Relaxed crystal structures

CuNiCoSnS4 (P4/nmm), relaxed in r2SCAN+rVV10:
{"group": "P4/nmm", "origin": 2, "cell": {"a": 4.146, "c": 17.258}, "sites": [["Cu", "2a", 0.75, 0.25, 0], ["Ni", "2c", 0.25, 0.25, 0.2895], ["Co", "2c", 0.25, 0.25, 0.8096], ["Sn", "2c", 0.25, 0.25, 0.5828], ["S", "2c", 0.25, 0.25, 0.4299], ["S", "2c", 0.25, 0.25, 0.9348], ["S", "4f", 0.75, 0.25, 0.2445]]}

CuNiCoSnS4 (I-4), relaxed in r2SCAN+rVV10:
{"group": "I-4", "cell": {"a": 5.322, "c": 10.651}, "sites": [["Co", "2a", 0, 0, 0], ["Sn", "2b", 0, 0, 0.5], ["Cu", "2c", 0, 0.5, 0.25], ["Ni", "2d", 0, 0.5, 0.75], ["S", "8g", 0.2377, 0.2302, 0.1333]]}

CuNiCoSnS4 (P21/c), relaxed in r2SCAN+rVV10:
{"group": "P2_1/n", "cell": {"a": 12.724, "b": 6.246, "c": 7.622, "beta": 89.73}, "sites": [["Ni", "4e", 0.0688, 0.8997, 0.7506], ["Co", "4e", 0.0874, 0.8773, 0.2483], ["Sn", "4e", 0.1645, 0.3941, -0.0101], ["Cu", "4e", 0.1672, 0.4049, 0.4947], ["S", "4e", 0.0813, 0.2536, 0.727], ["S", "4e", 0.0896, 0.248, 0.2605], ["S", "4e", 0.1619, 0.7884, 0.9881], ["S", "4e", 0.1531, 0.7654, 0.5112]]}

CuNiCoSnS4 (I-4), relaxed in r2SCAN+rVV10:
{"group": "I-4", "cell": {"a": 5.397, "c": 10.368}, "sites": [["Cu", "2a", 0, 0, 0], ["Sn", "2b", 0, 0, 0.5], ["Co", "2c", 0, 0.5, 0.25], ["Ni", "2d", 0, 0.5, 0.75], ["S", "8g", 0.2369, 0.2354, 0.1357]]}

CuNiCoSnS4 (P-421m), relaxed in r2SCAN+rVV10:
{"group": "P-42_1m", "cell": {"a": 5.27, "c": 10.799}, "sites": [["Co", "2a", 0, 0, 0], ["Ni", "2b", 0, 0, 0.5], ["Cu", "2c", 0, 0.5, 0.2509], ["Sn", "2c", 0, 0.5, 0.7417], ["S", "4e", 0.2373, 0.7373, 0.1167], ["S", "4e", 0.2673, 0.7673, 0.614]]}

Cu2Co3SnS8 (R-3m), relaxed in r2SCAN+rVV10:
{"group": "R-3m", "cell": {"a": 6.775, "c": 17.116}, "sites": [["Sn", "3a", 0, 0, 0], ["Co", "9d", 0.5, 0, 0.5], ["Cu", "6c", 0, 0, 0.3702], ["S", "6c", 0, 0, 0.2372], ["S", "18h", 0.5064, -0.5064, 0.2376]]}

CuNiCoSnS4 (Cm), relaxed in r2SCAN+rVV10:
{"group": "Cm", "cell": {"a": 11.908, "b": 6.88, "c": 26.391, "beta": 81.45}, "sites": [["S", "2a", 0.6665, 0, 0.0143], ["S", "2a", 0.1716, 0, -0.0059], ["S", "4b", 0.9252, 0.2412, 0.0004], ["Sn", "2a", 0.3112, 0, 0.0607], ["Cu", "2a", 0.0046, 0, 0.0484], ["Cu", "2a", 0.6331, 0, 0.0997], ["S", "2a", 0.957, 0, 0.1306], ["S", "2a", 0.4465, 0, 0.1266], ["S", "4b", 0.2126, 0.2337, 0.127], ["Co", "2a", 0.1099, 0, 0.174], ["Co", "4b", 0.8585, 0.2526, 0.1734], ["S", "2a", 0.2609, 0, 0.2194], ["S", "2a", 0.7672, 0, 0.2193], ["S", "4b", 0.5069, 0.2594, 0.2199], ["Sn", "2a", 0.9062, 0, 0.2812], ["Cu", "2a", 0.5824, 0, 0.2568], ["Cu", "2a", 0.2306, 0, 0.307], ["S", "2a", 0.55, 0, 0.3438], ["S", "2a", 0.0445, 0, 0.3432], ["S", "4b", 0.8066, 0.2416, 0.3436], ["Ni", "2a", 0.7039, 0, 0.3896], ["Co", "4b", 0.4539, 0.25, 0.3895], ["S", "2a", 0.8578, 0, 0.4355], ["S", "2a", 0.3633, 0, 0.4358], ["S", "4b", 0.1011, 0.2584, 0.4355], ["Sn", "2a", 0.5009, 0, 0.498], ["Cu", "2a", 0.1774, 0, 0.4721], ["Cu", "2a", 0.8255, 0, 0.5228], ["S", "2a", 0.1477, 0, 0.5594], ["S", "2a", 0.6402, 0, 0.5597], ["S", "4b", 0.401, 0.2395, 0.5597], ["Co", "2a", 0.298, 0, 0.6059], ["Co", "4b", 0.0495, 0.2485, 0.6056], ["S", "2a", 0.4524, 0, 0.6514], ["S", "2a", 0.9608, 0, 0.6521], ["S", "4b", 0.694, 0.2672, 0.652], ["Sn", "2a", 0.094, 0, 0.7174], ["Cu", "2a", 0.7775, 0, 0.6676], ["Cu", "2a", 0.4349, 0, 0.7384], ["S", "2a", 0.732, 0, 0.8004], ["S", "2a", 0.2499, 0, 0.7734], ["S", "4b", 0.9987, 0.246, 0.7822], ["Ni", "2a", 0.9029, 0, 0.8228], ["Ni", "4b", 0.6525, 0.2873, 0.8223], ["Sn", "2a", 0.0435, 0, 0.8984], ["Sn", "2a", 0.4579, 0, 0.9267], ["Sn", "4b", 0.7952, 0.2507, 0.8875], ["Ni", "2a", 0.6459, 0, 0.8787], ["Ni", "2a", 0.8291, 0, 0.9656], ["Ni", "4b", 0.6221, 0.2169, 0.9605]]}

CuNiCoSnS4 (P1), relaxed in r2SCAN+rVV10:
{"group": "P1", "cell": {"a": 5.314, "b": 5.376, "c": 6.355, "alpha": 113.17, "beta": 113.06, "gamma": 90.99}, "sites": [["Cu", "1a", 0, 0, 0], ["Ni", "1a", 0.2274, 0.7445, 0.5071], ["Co", "1a", 0.4934, 0.5048, 0.0036], ["Sn", "1a", 0.7335, 0.25, 0.5038], ["S", "1a", 0.1476, 0.1263, 0.7583], ["S", "1a", 0.3428, 0.8471, 0.2417], ["S", "1a", 0.6082, 0.6579, 0.7619], ["S", "1a", 0.871, 0.3812, 0.2289]]}

CuNiCoSnS4 (Pc), relaxed in r2SCAN+rVV10:
{"group": "Pn", "cell": {"a": 7.416, "b": 6.454, "c": 6.302, "beta": 89.87}, "sites": [["Sn", "2a", 0, 0.1686, 0], ["Ni", "2a", 0.4953, 0.1661, 0.0064], ["Cu", "2a", 0.253, 0.6716, 0.0025], ["Co", "2a", 0.7496, 0.6648, -0.0035], ["S", "2a", 0.0049, 0.1581, 0.3918], ["S", "2a", 0.4978, 0.1854, 0.3595], ["S", "2a", 0.228, 0.6601, 0.3618], ["S", "2a", 0.7667, 0.6537, 0.3568]]}

CuNiCoSnS4 (P2), relaxed in r2SCAN+rVV10:
{"group": "P2", "cell": {"a": 5.397, "b": 10.57, "c": 5.255, "beta": 90.22}, "sites": [["Ni", "1a", 0, 0, 0], ["Sn", "1d", 0.5, -0.0121, 0.5], ["Co", "1c", 0.5, 0.2416, 0], ["Ni", "1b", 0, 0.2264, 0.5], ["Sn", "1a", 0, 0.4876, 0], ["Cu", "1d", 0.5, 0.4862, 0.5], ["Co", "1b", 0, 0.7418, 0.5], ["Cu", "1c", 0.5, 0.7419, 0], ["S", "2e", 0.2406, 0.1233, 0.2314], ["S", "2e", 0.2569, 0.3525, 0.7287], ["S", "2e", 0.7365, 0.622, 0.7341], ["S", "2e", 0.7746, 0.8614, 0.2274]]}

CuNiCoSnS4 (P21), relaxed in r2SCAN+rVV10:
{"group": "P2_1", "cell": {"a": 5.296, "b": 5.292, "c": 10.714, "beta": 90.08}, "sites": [["Cu", "2a", 0.2481, 0, 0], ["Ni", "2a", 0.2294, 0.0085, 0.5], ["Co", "2a", 0.2504, 0.5007, 0.7445], ["Sn", "2a", 0.2582, 0.5098, 0.2485], ["S", "2a", 0.0137, 0.7444, 0.6206], ["S", "2a", 0.0192, 0.2695, 0.8798], ["S", "2a", 0.4825, 0.7324, 0.8807], ["S", "2a", 0.4881, 0.2711, 0.6078]]}

CuNiCoSnS4 (P1), relaxed in r2SCAN+rVV10:
{"group": "P1", "cell": {"a": 7.57, "b": 7.464, "c": 6.484, "alpha": 90.07, "beta": 125.02, "gamma": 89.66}, "sites": [["Cu", "1a", 0, 0, 0], ["Cu", "1a", 0.0003, 0.7495, 0.5025], ["Ni", "1a", 0.5072, 0.4884, 0], ["Ni", "1a", 0.5037, 0.2657, 0.5048], ["Co", "1a", 0.507, -0.0022, 0.0028], ["Co", "1a", 0.0067, 0.4997, 0.0046], ["Sn", "1a", 0.5049, 0.7525, 0.5002], ["Sn", "1a", 0.0065, 0.252, 0.5049], ["S", "1a", 0.1429, 0.986, 0.7719], ["S", "1a", 0.6471, 0.4883, 0.7827], ["S", "1a", 0.6089, 0.247, 0.2471], ["S", "1a", 0.1115, 0.7486, 0.2424], ["S", "1a", 0.6349, 0.0248, 0.7616], ["S", "1a", 0.1457, 0.5149, 0.7778], ["S", "1a", 0.6353, 0.7406, 0.2287], ["S", "1a", 0.144, 0.2492, 0.2437]]}

CuNiCoSnS4 (P21), relaxed in r2SCAN+rVV10:
{"group": "P2_1", "cell": {"a": 5.967, "b": 6.521, "c": 13.764, "beta": 100.12}, "sites": [["Cu", "2a", 0.0468, 0, 0.2505], ["Cu", "2a", 0.3953, 0.658, 0.7494], ["Ni", "2a", 0.0435, 0.4187, 0.2627], ["Ni", "2a", 0.2759, 0.8295, 0.007], ["Co", "2a", -0.0008, 0.2104, 0.5028], ["Co", "2a", 0.4969, 0.9606, 0.4984], ["Sn", "2a", 0.1164, 0.1928, 0.9757], ["Sn", "2a", 0.4518, 0.5605, 0.2353], ["S", "2a", 0.1322, 0.194, 0.7915], ["S", "2a", 0.1355, 0.9668, 0.4141], ["S", "2a", 0.1461, 0.7391, 0.8481], ["S", "2a", 0.1431, 0.4601, 0.418], ["S", "2a", 0.3504, 0.9281, 0.1699], ["S", "2a", 0.3602, 0.7065, 0.5863], ["S", "2a", 0.3675, 0.2071, 0.5853], ["S", "2a", 0.3974, 0.4778, 0.03]]}
